Relaxed surfaces of AcVO4 (Cmce)

Miller indices refer to the conventional cell with roughly a = 7.7 Å, b = 15.2 Å, c = 6.7 Å. A slab's termination, or an adsorbate's site, needn't be the most stable one. Unless it was free, the lattice is the bulk crystal's, which may come from another functional.

A (010) slab (8 Ac, 32 O and 8 V atoms), relaxed in r2SCAN:
48
Lattice="6.7244 0 0 0 7.6595 0 0 0 29.7752" pbc="T T F"
O 4.843 0 7.968
O 5.244 3.83 7.968
O 0.324 1.329 9.149
O 3.038 2.501 9.149
O 3.038 5.159 9.149
O 0.324 6.331 9.149
Ac 2.621 0 9.237
V 5.933 0 9.218
Ac 0.741 3.83 9.237
V 4.154 3.83 9.218
O 4.83 0 10.572
O 5.256 3.83 10.572
O 1.962 0 11.654
O 1.401 3.83 11.654
V 0.8 0 12.926
O 6.452 1.334 12.941
O 3.635 2.495 12.941
V 2.563 3.83 12.926
O 3.635 5.164 12.941
O 6.452 6.325 12.941
Ac 4.18 0 13.036
Ac 5.907 3.83 13.036
O 1.781 0 14.316
O 1.581 3.83 14.316
O 5.144 0 15.459
O 4.943 3.83 15.459
Ac 0.817 0 16.739
Ac 2.545 3.83 16.739
V 4.162 0 16.849
O 3.09 1.334 16.834
O 0.273 2.495 16.834
V 5.925 3.83 16.849
O 0.273 5.164 16.834
O 3.09 6.325 16.834
O 5.324 0 18.121
O 4.763 3.83 18.121
O 1.468 0 19.203
O 1.894 3.83 19.203
Ac 5.983 0 20.538
Ac 4.103 3.83 20.538
V 2.571 0 20.557
O 3.686 1.329 20.626
O 6.401 2.501 20.626
V 0.792 3.83 20.557
O 6.401 5.159 20.626
O 3.686 6.331 20.626
O 1.48 0 21.807
O 1.882 3.83 21.807

A (010) slab (8 Ac, 32 O and 8 V atoms), relaxed in r2SCAN:
48
Lattice="6.7244 0 0 0 7.6595 0 0 0 29.8365" pbc="T T F"
O 1.906 0 7.978
O 1.457 3.83 7.978
V 0.727 0 9.146
O 6.348 1.337 9.091
O 3.738 2.493 9.091
V 2.636 3.83 9.146
O 3.738 5.166 9.091
O 6.348 6.323 9.091
Ac 4.054 0 9.351
Ac 6.032 3.83 9.351
O 1.701 0 10.581
O 1.661 3.83 10.581
O 5.099 0 11.695
O 4.988 3.83 11.695
Ac 0.787 0 12.969
Ac 2.575 3.83 12.969
V 4.137 0 13.109
O 3.064 1.333 13.101
O 0.298 2.497 13.101
V 5.95 3.83 13.109
O 0.298 5.163 13.101
O 3.064 6.326 13.101
O 5.297 0 14.367
O 4.79 3.83 14.367
O 1.427 0 15.469
O 1.935 3.83 15.469
V 2.588 0 16.728
O 3.66 1.333 16.736
O 6.426 2.497 16.736
V 0.775 3.83 16.728
O 6.426 5.163 16.736
O 3.66 6.326 16.736
Ac 5.937 0 16.868
Ac 4.149 3.83 16.868
O 1.625 0 18.141
O 1.737 3.83 18.141
O 5.023 0 19.255
O 5.064 3.83 19.255
Ac 2.67 0 20.486
Ac 0.692 3.83 20.486
V 5.998 0 20.69
O 0.376 1.337 20.745
O 2.986 2.493 20.745
V 4.089 3.83 20.69
O 2.986 5.166 20.745
O 0.376 6.323 20.745
O 4.819 0 21.859
O 5.268 3.83 21.859

A (100) slab (12 Ac, 48 O and 12 V atoms), relaxed in r2SCAN:
72
Lattice="6.7244 0 0 0 15.1241 0 0 0 26.1263" pbc="T T F"
O 3.094 1.835 7.986
O 6.456 5.727 7.986
O 0.269 9.397 7.986
O 3.631 13.289 7.986
O 5.386 0.549 9.142
O 2.024 7.013 9.142
O 4.701 8.111 9.142
O 1.338 14.575 9.142
V 4.193 1.811 9.233
O 5.187 3.219 9.235
O 1.824 4.343 9.235
V 0.831 5.751 9.233
V 5.893 9.373 9.233
O 4.9 10.781 9.235
O 1.538 11.905 9.235
V 2.531 13.313 9.233
Ac 0.893 1.937 9.286
Ac 4.255 5.625 9.286
Ac 2.469 9.499 9.286
Ac 5.831 13.187 9.286
O 3.113 1.786 10.597
O 6.476 5.776 10.597
O 0.249 9.348 10.597
O 3.611 13.338 10.597
O 0.341 1.83 11.723
O 3.703 5.732 11.723
O 3.021 9.392 11.723
O 6.383 13.294 11.723
O 4.839 0.542 13.063
V 5.989 1.809 13.063
Ac 2.627 1.945 13.063
O 5.01 3.201 13.063
O 1.648 4.361 13.063
Ac 5.989 5.617 13.063
V 2.627 5.753 13.063
O 1.477 7.02 13.063
O 5.247 8.104 13.063
V 4.097 9.371 13.063
Ac 0.735 9.507 13.063
O 5.076 10.763 13.063
O 1.714 11.923 13.063
Ac 4.098 13.179 13.063
V 0.735 13.316 13.063
O 1.885 14.582 13.063
O 0.341 1.83 14.403
O 3.703 5.732 14.403
O 3.021 9.392 14.403
O 6.383 13.294 14.403
O 3.113 1.786 15.529
O 6.476 5.776 15.529
O 0.249 9.348 15.529
O 3.611 13.338 15.529
Ac 0.893 1.937 16.84
Ac 4.255 5.625 16.84
Ac 2.469 9.499 16.84
Ac 5.831 13.187 16.84
V 4.193 1.811 16.893
O 5.187 3.219 16.891
O 1.824 4.343 16.891
V 0.831 5.751 16.893
V 5.893 9.373 16.893
O 4.9 10.781 16.891
O 1.538 11.905 16.891
V 2.531 13.313 16.893
O 5.386 0.549 16.985
O 2.024 7.013 16.985
O 4.701 8.111 16.985
O 1.338 14.575 16.985
O 3.094 1.835 18.14
O 6.456 5.727 18.14
O 0.269 9.397 18.14
O 3.631 13.289 18.14
